Relaxed structures from a DFT study of the aqueous cleavage of the Si-Si bond of SiH2(SiH3)-SiH3 (a cluster model of silicon) by water; 3 further explicit waters

They can include metastable forms and fragments. Learned potentials proposed many of the starting structures.

The reactants' complex (16 H, 4 O and 3 Si atoms, singlet), relaxed in B3LYP-D4 in a continuum of water:
23
pbc="F F F"
Si -2.499 1.152 -0.641
Si -1.125 -0.604 -1.376
Si 0.551 0.211 -2.803
O 0.831 -2.088 2.3
O -0.635 0.226 2.517
O 1.254 1.542 1.027
O 2.6 -0.819 0.614
H -3.485 0.686 0.369
H -1.682 2.239 -0.043
H -3.244 1.713 -1.799
H -0.508 -1.3 -0.218
H -1.956 -1.595 -2.115
H -0.056 0.739 -4.054
H 1.294 1.315 -2.141
H 1.521 -0.858 -3.164
H 0.238 -1.307 2.431
H 0.281 -2.746 1.848
H -0.647 0.617 3.403
H 1.989 -1.37 1.164
H -0.012 0.789 1.993
H 0.942 1.937 0.199
H 2.577 -1.22 -0.268
H 1.77 0.742 0.758

The products' complex (16 H, 4 O and 3 Si atoms, singlet), relaxed in B3LYP-D4 in a continuum of water:
23
pbc="F F F"
Si 1.866 1.661 1.697
Si 2.29 0.786 -0.449
Si -1.951 1.419 0.226
O 0.36 -2.176 1.002
O -1.909 -2.54 -0.481
O -0.898 -0.86 -2.414
O 1.296 -0.489 -0.82
H 2.997 2.538 2.108
H 1.739 0.56 2.688
H 0.618 2.468 1.733
H 3.718 0.363 -0.514
H 2.074 1.814 -1.497
H -2.414 2.52 1.107
H -3.115 0.845 -0.493
H -0.974 1.953 -0.752
H 0.155 -1.695 1.818
H -0.517 -2.341 0.57
H -1.637 -1.94 -1.22
H -2.708 -2.137 -0.11
H -0.054 -0.665 -1.941
H -0.634 -1.34 -3.214
H 1.007 -1.116 -0.094
H -1.309 0.37 1.051

An intermediate (16 H, 4 O and 3 Si atoms, singlet), relaxed in B3LYP-D4 in a continuum of water:
23
pbc="F F F"
Si 0.763 -1.079 -1.955
Si 0.349 1.235 -1.887
Si 2.505 0.61 1.492
O -0.594 -1.164 2.33
O -1.831 0.648 0.997
O 0.112 1.742 -0.307
O -3.175 -0.57 -0.843
H 2.088 -1.42 -1.376
H 0.727 -1.572 -3.359
H -0.286 -1.799 -1.182
H -0.905 1.557 -2.613
H 1.467 1.993 -2.508
H 3.791 0.093 0.866
H 2.088 -0.708 2.157
H 3.106 1.256 2.732
H -1.36 -0.071 1.561
H 0.367 -0.98 2.259
H -2.388 0.164 0.289
H 0.911 1.476 0.315
H -1.089 1.139 0.49
H -3.182 -0.026 -1.648
H -0.783 -1.158 3.282
H -2.679 -1.368 -1.091
